Relaxed point defects in SnZn31Te32 (P-43m)

Each is one defect in a periodic cell, named by the atoms that it adds and removes. Nearby atoms may have rearranged, and its site needn't be the most stable one. Unless it was free, the lattice is the bulk crystal's, which may come from another functional.

Te in place of one Zn atom (SnTe33Zn30, charge +2), loosely relaxed in r2SCAN+rVV10:
64
Lattice="12.2262 0 0 0 12.2262 0 0 0 12.2262" pbc="T T T"
Sn 12.164 0.018 0.006
Zn 9.123 3.12 0.03
Zn 6.05 6.12 0.023
Zn 3.123 9.111 0.034
Te 7.673 1.507 1.503
Te 4.607 4.546 1.531
Te 10.732 4.564 1.509
Te 1.597 7.565 1.494
Te 7.614 7.633 1.493
Te 4.612 10.685 1.503
Te 1.595 1.604 1.601
Te 10.631 10.579 1.639
Zn 6.169 3.043 3.034
Zn 9.134 6.048 2.954
Zn 0.217 9.126 3.018
Zn 6.121 9.153 3.046
Zn 9.121 0.036 3.119
Zn 0.036 3.144 3.136
Zn 3.062 5.981 3.083
Zn 3.142 12.173 3.067
Te 10.479 7.924 4.287
Te 4.609 1.538 4.538
Te 4.612 7.59 4.535
Te 10.733 1.518 4.559
Te 1.515 4.619 4.617
Te 7.679 4.58 4.577
Te 1.572 10.7 4.582
Te 7.545 10.758 4.582
Zn 9.134 2.959 6.046
Zn 3.065 3.086 5.976
Zn 3.173 9.174 6.013
Zn 6.05 0.03 6.115
Zn 6.131 6.101 6.097
Zn 9.07 9.267 6.102
Zn 0.013 12.221 6.087
Te 11.557 6.688 6.683
Te 1.6 1.499 7.559
Te 7.615 1.496 7.63
Te 4.613 4.538 7.586
Te 7.664 7.623 7.619
Te 4.608 10.667 7.645
Te 10.709 10.701 7.603
Te 1.732 7.802 7.8
Te 10.481 4.289 7.922
Zn 3.12 0.037 9.108
Zn 0.22 3.019 9.123
Zn 6.122 3.05 9.149
Zn 6.171 9.152 9.145
Zn 9.136 12.163 9.09
Zn 3.173 6.014 9.172
Zn 12.157 9.175 9.168
Zn 9.068 6.104 9.263
Te 10.632 1.64 10.575
Te 4.611 1.507 10.68
Te 1.572 4.586 10.696
Te 4.609 7.649 10.66
Te 10.709 7.61 10.695
Te 1.601 10.667 10.665
Te 7.667 10.696 10.692
Te 7.545 4.585 10.756
Zn 3.141 3.07 12.168
Zn 0.013 6.093 12.214
Zn 9.136 9.095 12.161
Zn 6.135 12.215 12.21

Te in place of one Zn atom (SnTe33Zn30, charge +1, atomic moments summing to 0.6 μB), relaxed in r2SCAN+rVV10:
64
Lattice="12.2262 0 0 0 12.2262 0 0 0 12.2262" pbc="T T T"
Sn 11.931 0.005 0.004
Zn 5.981 6.104 0.025
Zn 3.105 9.163 0.01
Te 7.723 1.503 1.499
Te 1.555 1.554 1.55
Te 10.751 4.549 1.501
Te 1.651 7.539 1.479
Te 7.564 7.598 1.473
Te 4.624 10.699 1.505
Te 4.598 4.524 1.58
Te 10.624 10.396 1.81
Zn 9.143 6.06 2.911
Zn 6.234 3.053 3.046
Zn 6.122 9.147 3.047
Zn 3.135 12.218 3.033
Zn 0.1 3.134 3.13
Zn 3.053 5.969 3.143
Zn 0.399 9.106 3.08
Zn 9.139 12.208 3.125
Te 10.486 7.999 4.164
Te 10.749 1.505 4.544
Te 4.599 1.586 4.518
Te 7.735 4.598 4.596
Te 4.617 7.601 4.553
Te 1.663 10.723 4.633
Te 7.517 10.763 4.602
Te 1.422 4.701 4.695
Zn 3.053 3.149 5.966
Zn 5.98 0.03 6.099
Zn 9.142 2.913 6.058
Zn 6.138 6.103 6.097
Zn 3.182 9.128 6.131
Zn 9.082 9.268 6.113
Zn 0.011 12.209 6.086
Te 11.038 6.554 6.551
Te 1.65 1.483 7.534
Te 7.564 1.476 7.596
Te 4.617 4.559 7.596
Te 1.653 7.655 7.649
Te 7.624 7.652 7.647
Te 10.738 10.683 7.619
Te 4.617 10.683 7.686
Te 10.487 4.165 7.995
Zn 0.4 3.082 9.104
Zn 6.124 3.054 9.143
Zn 3.181 6.138 9.123
Zn 0.067 9.121 9.114
Zn 9.156 12.21 9.054
Zn 3.108 0.016 9.156
Zn 6.187 9.202 9.197
Zn 9.083 6.116 9.262
Te 10.625 1.809 10.393
Te 4.625 1.511 10.693
Te 1.663 4.638 10.719
Te 10.738 7.624 10.677
Te 4.616 7.692 10.679
Te 1.554 10.692 10.684
Te 7.743 10.72 10.719
Te 7.52 4.606 10.76
Zn 3.135 3.038 12.213
Zn 9.142 3.126 12.205
Zn 0.011 6.094 12.204
Zn 9.158 9.056 12.209
Zn 6.161 12.218 12.211

Te in place of one Sn atom (Te33Zn31, charge +1, atomic moments summing to 0.6 μB), loosely relaxed in r2SCAN+rVV10:
64
Lattice="12.2262 0 0 0 12.2262 0 0 0 12.2262" pbc="T T T"
Zn 6.081 6.146 0.002
Te 11.832 0.402 0.399
Te 7.676 1.507 1.507
Te 4.624 4.59 1.541
Te 10.721 4.55 1.507
Te 1.558 7.605 1.512
Te 7.638 7.602 1.541
Te 4.621 10.668 1.511
Te 1.821 1.731 1.73
Te 10.496 10.405 1.729
Zn 6.161 3.035 3.037
Zn 9.191 6.063 3.037
Zn 0.032 3.125 3.125
Zn 3.085 6.101 3.062
Zn 0.095 9.048 3.124
Zn 6.127 9.142 3.06
Zn 3.18 12.132 3.122
Zn 9.101 12.196 3.125
Te 10.721 1.507 4.55
Te 4.623 1.539 4.591
Te 1.545 4.643 4.642
Te 7.652 4.572 4.574
Te 4.593 7.635 4.588
Te 10.688 7.603 4.589
Te 1.549 10.68 4.586
Te 7.585 10.681 4.641
Zn 6.082 0.002 6.147
Zn 9.191 3.035 6.064
Zn 3.083 3.06 6.101
Zn 6.127 6.1 6.1
Zn 12.225 6.145 6.147
Zn 3.077 9.149 6.12
Zn 9.167 9.143 6.1
Zn 0.013 12.216 6.092
Te 1.558 1.51 7.607
Te 7.637 1.542 7.603
Te 4.593 4.586 7.634
Te 10.686 4.589 7.604
Te 7.64 7.635 7.634
Te 10.718 10.669 7.607
Te 1.535 7.659 7.66
Te 4.567 10.692 7.66
Zn 0.096 3.124 9.047
Zn 9.101 12.13 9.045
Zn 6.126 3.06 9.143
Zn 3.077 6.117 9.15
Zn 9.166 6.101 9.142
Zn 6.108 9.148 9.149
Zn 0.015 9.181 9.183
Zn 3.046 12.213 9.183
Te 10.495 1.73 10.402
Te 4.62 1.511 10.67
Te 1.549 4.585 10.68
Te 7.585 4.641 10.682
Te 10.715 7.606 10.669
Te 4.566 7.658 10.692
Te 1.519 10.709 10.709
Te 7.64 10.679 10.679
Zn 3.18 3.123 12.134
Zn 9.102 9.046 12.133
Zn 9.101 3.125 12.196
Zn 0.012 6.092 12.214
Zn 3.046 9.181 12.213
Zn 6.134 12.215 12.215

Zn in place of one Te atom (SnTe31Zn32, charge +2), loosely relaxed in r2SCAN+rVV10:
64
Lattice="12.2262 0 0 0 12.2262 0 0 0 12.2262" pbc="T T T"
Zn 9.167 3.032 0.004
Zn 12.202 6.117 0.022
Zn 6.127 12.215 0.009
Sn 0.384 0.157 0.143
Te 7.637 1.513 1.519
Te 10.703 4.555 1.53
Te 1.506 7.641 1.518
Te 7.634 7.639 1.518
Te 4.53 10.708 1.487
Te 10.682 10.67 1.492
Te 4.568 4.585 1.57
Zn 1.579 1.698 2.318
Zn 6.151 3.036 3.045
Zn 12.192 9.124 3.043
Zn 6.097 9.16 3.03
Zn 9.165 12.217 3.031
Zn 3.024 6.148 3.058
Zn 9.149 6.093 3.051
Zn 12.119 3.25 3.296
Zn 3.255 12.033 3.307
Te 7.624 10.7 4.541
Te 10.66 1.514 4.594
Te 4.601 1.571 4.622
Te 7.618 4.584 4.585
Te 4.575 7.648 4.568
Te 10.661 7.635 4.575
Te 1.456 10.693 4.587
Te 1.542 4.676 4.68
Zn 12.183 0.005 6.133
Zn 9.137 3.062 6.113
Zn 6.088 6.11 6.109
Zn 12.162 6.146 6.149
Zn 3.051 9.152 6.093
Zn 9.118 9.151 6.081
Zn 6.143 12.193 6.117
Zn 3.04 3.068 6.151
Te 1.506 1.515 7.628
Te 7.639 1.514 7.643
Te 10.662 4.575 7.642
Te 1.512 7.642 7.626
Te 7.625 7.623 7.63
Te 4.587 10.672 7.607
Te 10.651 10.675 7.608
Te 4.578 4.579 7.659
Zn 12.2 3.036 9.117
Zn 3.039 6.113 9.147
Zn 6.099 9.132 9.15
Zn 12.106 9.076 9.091
Zn 3.049 12.191 9.09
Zn 9.128 12.154 9.143
Zn 6.111 3.029 9.151
Zn 9.119 6.076 9.164
Te 1.55 10.539 10.534
Te 4.565 1.459 10.677
Te 10.674 1.502 10.665
Te 7.625 4.538 10.71
Te 1.462 4.587 10.679
Te 4.585 7.6 10.691
Te 10.656 7.591 10.694
Te 7.596 10.678 10.687
Zn 3.349 3.355 11.901
Zn 6.13 6.095 12.221
Zn 3.055 9.108 12.195
Zn 9.128 9.134 12.161

Zn in place of one Te atom (SnTe31Zn32, charge -2), relaxed in r2SCAN+rVV10:
64
Lattice="12.2262 0 0 0 12.2262 0 0 0 12.2262" pbc="T T T"
Zn 9.185 9.175 0.026
Sn 1.132 1.014 1.011
Te 7.643 1.493 1.494
Te 4.573 4.559 1.458
Te 10.646 4.56 1.481
Te 1.498 7.621 1.512
Te 7.623 7.618 1.513
Te 4.56 10.665 1.516
Te 10.719 10.707 1.451
Zn 2.489 2.559 2.531
Zn 12.166 2.732 2.733
Zn 2.831 0.004 2.841
Zn 6.096 3.005 3.004
Zn 3.043 6.078 3.014
Zn 9.146 6.06 3.015
Zn 6.079 9.131 3.016
Zn 12.132 9.171 3.004
Zn 9.183 12.11 2.999
Te 1.478 4.533 4.534
Te 4.574 1.458 4.56
Te 10.646 1.48 4.56
Te 7.596 4.554 4.554
Te 4.549 7.615 4.57
Te 10.669 7.591 4.562
Te 1.496 10.647 4.566
Te 7.605 10.652 4.569
Zn 3.04 3.012 6.078
Zn 9.146 3.016 6.058
Zn 0 6.103 6.104
Zn 6.088 6.09 6.089
Zn 9.165 9.138 6.091
Zn 3.022 9.153 6.096
Zn 6.119 12.174 6.124
Zn 12.207 12.191 6.081
Te 1.498 1.51 7.623
Te 7.625 1.513 7.618
Te 4.548 4.57 7.614
Te 10.67 4.561 7.591
Te 1.493 7.642 7.641
Te 7.609 7.626 7.627
Te 4.543 10.683 7.636
Te 10.671 10.674 7.627
Zn 6.079 3.016 9.129
Zn 9.165 6.09 9.138
Zn 9.186 0.026 9.175
Zn 12.13 3.001 9.172
Zn 3.023 6.098 9.151
Zn 0.032 9.211 9.21
Zn 6.084 9.161 9.162
Zn 2.981 12.155 9.205
Te 1.491 4.572 10.643
Te 10.718 1.45 10.709
Te 4.563 1.512 10.663
Te 7.605 4.568 10.652
Te 4.542 7.636 10.684
Te 10.669 7.629 10.673
Te 7.626 10.679 10.679
Te 1.415 10.773 10.775
Zn 9.183 2.999 12.111
Zn 2.825 2.842 12.207
Zn 6.12 6.124 12.173
Zn 12.202 6.083 12.193
Zn 2.981 9.205 12.158
Zn 6.083 12.201 12.205

Zn in place of one Te atom (SnTe31Zn32, charge -4), relaxed in r2SCAN+rVV10:
64
Lattice="12.2262 0 0 0 12.2262 0 0 0 12.2262" pbc="T T T"
Zn 12.221 6.102 0.015
Sn 12.103 0.117 0.122
Te 7.669 1.493 1.488
Te 1.565 7.631 1.496
Te 7.604 7.618 1.549
Te 4.602 10.691 1.476
Te 4.611 4.599 1.57
Te 10.671 4.607 1.573
Te 1.811 1.763 1.758
Te 10.517 10.411 1.774
Zn 0.005 3.127 3.121
Zn 6.243 3.062 3.057
Zn 3.035 6.104 3.071
Zn 6.095 9.179 3.076
Zn 3.169 12.181 3.114
Zn 9.137 12.222 3.102
Zn 9.144 6.128 3.181
Zn 0.03 8.953 3.165
Te 4.612 1.573 4.595
Te 10.673 1.577 4.603
Te 4.516 7.663 4.568
Te 1.51 10.708 4.556
Te 7.566 10.771 4.598
Te 1.469 4.67 4.668
Te 7.516 4.669 4.669
Te 10.58 7.734 4.719
Zn 12.222 0.02 6.099
Zn 3.037 3.074 6.101
Zn 9.145 3.184 6.128
Zn 3.076 9.24 6.133
Zn 12.091 6.174 6.172
Zn 6.015 12.223 6.156
Zn 6.018 6.605 6.6
Zn 8.623 9.28 6.628
Zn 8.4 6.891 6.881
Te 1.566 1.5 7.628
Te 7.603 1.551 7.614
Te 10.712 10.753 7.641
Te 4.519 4.571 7.659
Te 10.587 4.718 7.734
Te 1.525 7.656 7.655
Te 4.717 10.554 7.686
Zn 6.941 8.286 8.288
Zn 0.032 3.162 8.957
Zn 3.169 12.138 9.034
Zn 6.097 3.08 9.174
Zn 3.079 6.135 9.236
Zn 12.188 9.168 9.166
Zn 9.092 12.189 9.16
Zn 8.628 6.623 9.266
Te 10.521 1.771 10.417
Te 4.72 7.69 10.55
Te 1.626 10.632 10.63
Te 7.597 10.558 10.555
Te 4.602 1.481 10.686
Te 1.512 4.559 10.704
Te 10.709 7.643 10.75
Te 7.567 4.602 10.767
Zn 3.171 9.036 12.135
Zn 6.245 12.132 12.128
Zn 3.171 3.118 12.179
Zn 9.137 3.109 12.218
Zn 6.016 6.16 12.222
Zn 9.09 9.162 12.187

Zn in place of one Te atom (SnTe31Zn32, charge +1, atomic moments summing to 0.5 μB), relaxed in r2SCAN+rVV10:
64
Lattice="12.2262 0 0 0 12.2262 0 0 0 12.2262" pbc="T T T"
Zn 9.145 3.063 0.002
Zn 6.11 6.093 0.008
Zn 12.189 6.114 0.032
Zn 6.118 12.196 0.021
Sn 0.319 0.231 0.198
Te 7.639 1.51 1.52
Te 10.655 4.595 1.529
Te 1.507 7.64 1.525
Te 7.63 7.633 1.525
Te 4.585 10.663 1.51
Te 10.663 10.666 1.529
Te 4.574 4.583 1.603
Zn 1.664 1.702 2.153
Zn 9.157 0.001 3.076
Zn 6.145 3.007 3.079
Zn 12.189 3.132 3.074
Zn 2.998 6.126 3.09
Zn 9.145 6.107 3.063
Zn 0.002 9.149 3.076
Zn 6.105 9.138 3.052
Zn 3.165 12.201 3.065
Te 4.62 1.525 4.632
Te 10.678 1.541 4.58
Te 1.497 4.621 4.637
Te 7.621 4.585 4.592
Te 4.566 7.634 4.588
Te 10.681 7.637 4.583
Te 1.527 10.72 4.557
Te 7.626 10.683 4.571
Zn 12.206 0.002 6.084
Zn 9.145 3.048 6.11
Zn 3.046 3.056 6.101
Zn 6.086 6.098 6.12
Zn 12.201 6.127 6.135
Zn 3.038 9.165 6.098
Zn 9.144 9.15 6.097
Zn 6.137 12.196 6.128
Te 1.513 1.518 7.621
Te 10.667 4.583 7.64
Te 1.52 7.634 7.645
Te 7.623 7.627 7.639
Te 4.585 10.67 7.63
Te 10.676 10.689 7.603
Te 7.637 1.514 7.656
Te 4.563 4.564 7.657
Zn 12.201 3.032 9.113
Zn 12.137 9.101 9.106
Zn 3.028 12.187 9.104
Zn 9.134 12.155 9.138
Zn 6.094 3.022 9.161
Zn 3.035 6.088 9.169
Zn 9.125 6.08 9.167
Zn 6.093 9.13 9.167
Te 10.636 1.532 10.649
Te 1.527 10.579 10.593
Te 4.55 1.456 10.696
Te 1.461 4.561 10.711
Te 7.6 4.555 10.702
Te 4.568 7.6 10.703
Te 10.667 7.6 10.69
Te 7.606 10.677 10.691
Zn 3.321 3.31 11.983
Zn 3.06 9.132 12.218
Zn 9.134 9.131 12.173

Zn in place of one Te atom (SnTe31Zn32, charge -3, atomic moments summing to 0.5 μB), loosely relaxed in r2SCAN+rVV10:
64
Lattice="12.2262 0 0 0 12.2262 0 0 0 12.2262" pbc="T T T"
Zn 0.033 6.1 0.004
Zn 5.986 6.152 -0.001
Zn 9.164 9.125 0.024
Sn 12.004 0.131 0.134
Te 7.7 1.447 1.442
Te 10.702 4.602 1.547
Te 1.549 7.63 1.531
Te 7.602 7.594 1.535
Te 4.59 10.664 1.482
Te 4.569 4.594 1.563
Te 1.772 1.71 1.707
Te 10.551 10.37 1.845
Zn 6.159 2.953 2.948
Zn 0.017 3.112 3.108
Zn 3.024 6.106 3.092
Zn 9.178 6.133 3.135
Zn 6.102 9.143 3.063
Zn 3.141 12.156 3.102
Zn 9.155 12.201 3.11
Zn 0.014 8.915 3.261
Te 7.6 4.473 4.472
Te 10.703 1.549 4.599
Te 4.565 1.568 4.587
Te 4.561 7.623 4.591
Te 1.55 10.663 4.598
Te 7.521 10.788 4.574
Te 1.438 4.679 4.673
Te 10.493 7.726 4.782
Zn 0.034 0.006 6.097
Zn 5.982 0.006 6.148
Zn 3.023 3.098 6.102
Zn 9.18 3.136 6.132
Zn 6.194 6.109 6.1
Zn 12.06 6.186 6.186
Zn 3.121 9.202 6.182
Zn 8.596 9.377 6.583
Zn 8.06 7.098 7.091
Te 1.55 1.534 7.627
Te 7.604 1.536 7.592
Te 4.564 4.594 7.618
Te 10.722 10.75 7.623
Te 10.497 4.779 7.728
Te 1.513 7.663 7.661
Te 4.733 10.569 7.725
Zn 7.217 8.717 8.719
Zn 0.018 3.26 8.919
Zn 3.126 12.141 9.05
Zn 9.167 0.026 9.125
Zn 6.105 3.065 9.14
Zn 3.124 6.182 9.198
Zn 12.186 9.18 9.177
Zn 8.601 6.578 9.367
Te 10.555 1.845 10.372
Te 4.735 7.729 10.561
Te 4.59 1.488 10.663
Te 1.552 4.601 10.662
Te 10.719 7.625 10.745
Te 1.572 10.673 10.67
Te 7.74 10.668 10.667
Te 7.523 4.576 10.783
Zn 3.125 9.051 12.134
Zn 6.161 12.149 12.145
Zn 3.143 3.106 12.157
Zn 9.155 3.115 12.197

Sn in place of one Te atom (Sn2Te31Zn31, charge -2), relaxed in r2SCAN+rVV10:
64
Lattice="12.2262 0 0 0 12.2262 0 0 0 12.2262" pbc="T T T"
Zn 6.137 0.012 0.01
Zn 2.848 2.87 0.027
Zn 9.154 3.18 0.013
Zn 0.014 6.128 0.013
Zn 6.034 6.073 0.038
Zn 9.167 9.121 0.101
Zn 3.157 9.167 0.06
Sn 1.322 1.33 1.332
Te 7.706 1.535 1.533
Te 4.526 4.495 1.492
Te 7.575 7.585 1.546
Te 10.71 4.629 1.556
Te 1.569 7.647 1.564
Te 4.646 10.707 1.58
Te 10.518 10.369 1.967
Zn 2.849 0.026 2.871
Zn 0.1 2.898 2.898
Zn 6.107 3.039 3.037
Zn 9.169 6.114 3.04
Zn 3.089 6.053 3.057
Zn 6.146 9.169 3.078
Zn 9.157 0.013 3.174
Zn 0.115 9.062 3.261
Te 4.527 1.492 4.494
Te 1.516 4.541 4.541
Te 10.71 1.555 4.627
Te 7.642 4.58 4.578
Te 4.595 7.633 4.597
Te 10.687 7.579 4.656
Te 1.589 10.688 4.675
Te 7.605 10.708 4.667
Zn 0.017 0.013 6.127
Zn 6.035 0.039 6.072
Zn 9.171 3.04 6.112
Zn 3.09 3.057 6.052
Zn 0.039 6.064 6.064
Zn 6.144 6.118 6.117
Zn 9.216 9.195 6.141
Zn 3.097 9.154 6.168
Te 7.575 1.547 7.584
Te 1.569 1.566 7.647
Te 4.594 4.598 7.632
Te 10.687 4.657 7.578
Te 1.531 7.61 7.612
Te 7.662 7.669 7.665
Te 4.634 10.701 7.667
Te 10.729 10.73 7.696
Zn 9.165 0.101 9.122
Zn 0.114 3.26 9.063
Zn 3.155 0.06 9.168
Zn 6.146 3.079 9.168
Zn 9.213 6.144 9.19
Zn 3.097 6.167 9.156
Zn 0.09 9.169 9.169
Zn 6.199 9.228 9.227
Te 10.514 1.969 10.369
Te 1.74 10.602 10.604
Te 4.644 1.581 10.705
Te 1.588 4.675 10.69
Te 7.603 4.671 10.705
Te 4.636 7.668 10.699
Te 10.728 7.696 10.727
Te 7.748 10.75 10.752
Sn 11.75 11.999 11.997

Sn in place of one Zn atom (Sn3Te64Zn61, charge +2), relaxed in r2SCAN+rVV10:
128
Lattice="12.2262 12.2262 0 12.2262 0 -12.2262 0 12.2262 -12.2262" pbc="T T T"
Te 16.94 16.844 -22.921
Te 19.885 19.859 -22.9
Te 22.799 22.807 -22.823
Te 14.008 14.115 -22.608
Zn 15.396 18.366 -21.454
Zn 18.357 21.392 -21.394
Zn 15.373 12.252 -21.308
Te 13.883 16.665 -20.024
Te 13.77 10.713 -19.879
Te 19.917 16.816 -19.85
Te 10.662 13.727 -19.842
Te 16.946 13.748 -19.821
Te 22.947 19.85 -19.843
Te 16.841 19.86 -19.846
Te 19.867 22.904 -19.85
Zn 15.383 21.459 -18.35
Zn 12.235 6.117 -18.311
Zn 9.196 9.166 -18.343
Zn 15.279 9.175 -18.341
Zn 12.244 12.218 -18.344
Zn 15.396 15.241 -18.325
Sn 12.305 18.323 -18.335
Zn 18.397 18.348 -18.329
Zn 18.382 12.226 -18.245
Te 13.764 7.648 -16.809
Te 10.717 10.703 -16.817
Te 16.815 10.695 -16.807
Te 13.809 13.747 -16.845
Te 7.592 13.76 -16.821
Te 19.917 13.773 -16.784
Te 16.845 16.828 -16.811
Te 22.95 16.806 -16.796
Te 19.91 19.872 -16.799
Te 16.91 22.933 -16.816
Te 10.61 16.713 -16.716
Te 13.882 20.01 -16.67
Zn 9.139 12.222 -15.364
Zn 9.2 6.11 -15.281
Zn 6.185 9.182 -15.266
Zn 12.231 9.161 -15.302
Zn 18.334 9.178 -15.291
Zn 15.333 12.241 -15.291
Zn 21.398 12.226 -15.259
Zn 12.396 15.323 -15.327
Zn 18.372 15.288 -15.285
Zn 15.384 18.333 -15.222
Te 10.544 14.009 -14.032
Te 13.945 22.681 -14.032
Te 16.832 7.649 -13.762
Te 13.828 10.66 -13.813
Te 19.868 10.701 -13.758
Te 16.845 13.762 -13.761
Te 22.935 13.788 -13.776
Te 7.595 16.839 -13.755
Te 19.892 16.809 -13.762
Te 13.785 4.601 -13.749
Te 10.716 7.647 -13.749
Te 7.695 10.72 -13.734
Te 4.582 13.753 -13.739
Te 13.807 16.843 -13.738
Te 10.674 19.844 -13.734
Te 16.915 19.853 -13.736
Zn 15.383 15.331 -12.251
Zn 12.248 6.122 -12.243
Zn 18.372 6.174 -12.232
Zn 3.128 9.111 -12.228
Zn 9.12 9.083 -12.232
Zn 21.333 9.144 -12.246
Zn 15.336 9.179 -12.233
Zn 6.142 12.237 -12.229
Zn 18.354 12.232 -12.23
Zn 21.382 15.275 -12.232
Zn 9.143 15.351 -12.243
Zn 12.237 18.34 -12.21
Zn 18.369 18.288 -12.215
Sn 0.303 12.177 -12.106
Sn 12.024 12.284 -12.106
Te 10.664 4.627 -10.724
Te 7.569 7.632 -10.688
Te 13.815 7.62 -10.717
Te 4.569 10.732 -10.712
Te 16.845 10.698 -10.696
Te 7.701 13.74 -10.713
Te 19.87 13.759 -10.698
Te 10.718 16.806 -10.7
Te 16.836 16.832 -10.679
Te 13.768 19.875 -10.703
Te 13.957 13.909 -10.568
Te 10.478 10.36 -10.385
Zn 6.115 3.063 -9.177
Zn 12.032 3.082 -9.154
Zn 3.056 6.114 -9.167
Zn 9.094 6.104 -9.217
Zn 6.064 9.192 -9.168
Zn 6.205 15.279 -9.166
Zn 9.205 18.337 -9.167
Zn 0.018 9.134 -9.137
Zn 12.406 9.127 -9.13
Zn 9.126 12.215 -9.095
Zn 15.382 12.221 -9.136
Zn 21.331 12.226 -9.149
Zn 12.251 15.324 -9.136
Te 10.631 7.731 -7.725
Te 10.719 13.752 -7.654
Te 7.633 4.595 -7.638
Te 4.575 7.646 -7.637
Te 7.576 10.704 -7.603
Te 13.812 10.722 -7.616
Te 16.85 13.773 -7.621
Te 13.765 16.841 -7.613
Zn 9.092 3.011 -6.147
Zn 3.068 3.07 -6.127
Zn 6.094 6.12 -6.117
Zn 9.112 9.215 -6.09
Zn 18.362 12.231 -6.144
Zn 12.241 12.251 -6.122
Zn 9.211 15.282 -6.111
Te 4.584 4.593 -4.586
Te 7.632 7.643 -4.59
Te 10.678 10.727 -4.612
Te 13.778 13.76 -4.596
Zn 3.136 0.028 -3.14
Zn 0.049 3.077 -3.068
Zn 6.087 3.067 -3.056
Zn 3.072 6.132 -3.068
Zn 12.069 9.153 -3.086
Zn 9.109 6.145 -3.024
Zn 3.162 3.169 -0.009
